Relaxed point defects in Sc2Te3 (Fddd)

Each is one defect in a periodic cell, named by the atoms that it adds and removes. Nearby atoms may have rearranged, and its site needn't be the most stable one. Unless it was free, the lattice is the bulk crystal's, which may come from another functional.

One interstitial Ni atom (NiSc48Te72), relaxed in r2SCAN+rVV10:
121
Lattice="-8.2549 -5.8307 12.3406 8.2549 -5.8307 12.3406 4.1275 11.6613 12.3406" pbc="T T T"
Sc -0.96 -1.398 3.07
Sc 1.041 1.473 5.117
Te 1.05 -1.451 5.152
Sc 3.104 -1.453 7.235
Te -1.033 1.451 7.192
Te 3.104 1.468 7.201
Te -3.074 -1.46 9.24
Sc 1.031 1.458 9.239
Te 1.059 4.372 9.247
Sc -3.098 -4.375 9.257
Sc 1.039 -4.372 9.276
Te 1.004 -1.455 9.254
Te 5.193 -1.455 9.261
Te -5.159 -4.366 11.312
Te -1.035 -4.366 11.312
Te 3.098 -4.372 11.319
Te 7.212 -4.379 11.322
Sc 3.097 -1.45 11.286
Te -1.036 1.452 11.301
Te 3.094 1.47 11.309
Te 3.114 7.272 11.286
Sc 1.035 7.218 13.297
Sc -7.217 -4.36 13.399
Sc 1.023 -4.365 13.401
Te -3.095 -1.456 13.367
Te 5.164 -1.454 13.37
Te 1.029 -1.448 13.369
Sc -3.098 1.463 13.392
Sc 5.162 1.466 13.394
Te 1.031 4.321 13.358
Te 5.157 4.385 13.372
Sc -5.149 -7.275 15.441
Sc -1.042 -7.279 15.417
Sc 3.025 -7.232 15.448
Te -5.127 -4.36 15.43
Te -1.069 -4.364 15.427
Te 3.118 -4.344 15.431
Te 7.2 -4.341 15.428
Sc -1.035 -1.451 15.437
Sc -5.157 -1.446 15.414
Sc 3.096 -1.44 15.414
Sc 7.229 -1.437 15.437
Te -1.008 1.458 15.421
Te 3.071 1.467 15.423
Te 7.257 1.473 15.424
Sc -1.016 4.377 15.413
Sc 3.078 4.384 15.431
Sc 7.222 4.386 15.414
Te 3.149 7.294 15.423
Ni 1.029 8.711 15.422
Sc -3.098 1.464 17.448
Te -3.092 -7.279 17.488
Te 0.991 -7.285 17.504
Te 5.179 -7.28 17.497
Sc 1.021 -4.363 17.458
Te -3.1 -1.456 17.482
Te 5.159 -1.453 17.478
Te 1.031 -1.445 17.482
Te 9.293 -1.438 17.483
Sc 5.162 1.468 17.45
Te 1.033 4.321 17.49
Te 5.153 4.389 17.473
Sc 1.025 7.217 17.555
Te -1.039 -4.374 19.541
Te 3.098 -4.378 19.532
Te 3.094 1.447 19.535
Te -5.161 1.457 19.532
Te -1.026 1.464 19.534
Te 7.223 1.464 19.537
Te 7.222 7.287 19.544
Sc 3.078 -7.302 19.556
Sc -1.033 -1.457 19.567
Sc 7.222 -1.459 19.561
Sc 3.103 4.366 19.574
Te -1.055 7.273 19.565
Te 3.109 7.291 19.56
Sc 1.02 -10.201 21.621
Te 0.996 -7.287 21.6
Sc -3.094 -4.369 21.61
Sc 1.031 -4.373 21.581
Sc 5.156 -4.377 21.598
Te -3.125 -1.455 21.594
Te 1.062 -1.458 21.594
Te 5.127 -1.46 21.587
Sc -3.09 1.46 21.572
Sc 1.031 1.455 21.607
Sc 5.152 1.456 21.577
Sc 9.287 1.456 21.591
Te -3.064 4.373 21.595
Te 1.003 4.372 21.597
Te 5.194 4.373 21.599
Te 9.265 4.37 21.603
Sc 9.285 7.286 21.589
Sc 3.096 -7.279 23.621
Te 3.094 -4.36 23.645
Sc 7.217 -1.464 23.612
Sc -1.032 -1.448 23.622
Te -1.034 1.469 23.649
Te 7.208 1.457 23.63
Sc 3.093 4.373 23.623
Sc 11.364 4.357 23.636
Te -1.027 -4.365 23.651
Te 3.095 1.454 23.65
Te 1.035 -7.274 25.71
Te 1.033 -1.453 25.71
Te 5.164 -1.448 25.712
Sc 1.031 1.464 25.738
Te -3.058 4.381 25.693
Te 1.03 4.382 25.71
Te 5.144 4.375 25.706
Te 9.268 4.385 25.701
Te 3.064 -4.363 27.761
Sc 3.099 -1.448 27.775
Te -1.06 1.468 27.768
Te 3.126 1.465 27.767
Te 7.168 1.456 27.77
Te 1.032 -1.455 29.821
Te 5.164 -1.447 29.818
Sc 1.032 1.464 29.796
Sc 3.099 -1.453 31.907
Te 3.094 1.467 31.886
